Relaxed point defects in TbNi2B6 (Immm)

Each is one defect in a periodic cell, named by the atoms that it adds and removes. Nearby atoms may have rearranged, and its site needn't be the most stable one. Unless it was free, the lattice is the bulk crystal's, which may come from another functional.

One interstitial H atom (B12HNi4Tb2), relaxed in PBEsol with the lattice free:
19
Lattice="-3.1126 4.1653 1.5779 -3.0751 -4.1354 -1.5794 -0.036 8.3006 9.4721" pbc="T T T"
Ni -3.036 -1.298 -0.017
B -4.038 0.011 1.589
B -2.153 0.004 1.58
B -4.574 1.612 1.608
B -1.62 1.627 1.579
Ni -3.092 1.319 3.162
B -1.457 2.538 3.155
B -4.715 2.558 3.157
Tb -3.137 4.219 4.71
B -1.519 5.744 6.285
B -4.712 5.781 6.313
Ni -3.077 7.046 6.325
Tb -3.107 4.225 7.914
B -4.552 6.674 7.891
B -1.656 6.671 7.887
H -0.376 6.962 7.893
B -4.092 8.306 7.879
B -2.236 8.326 7.886
Ni -3.12 9.509 9.468
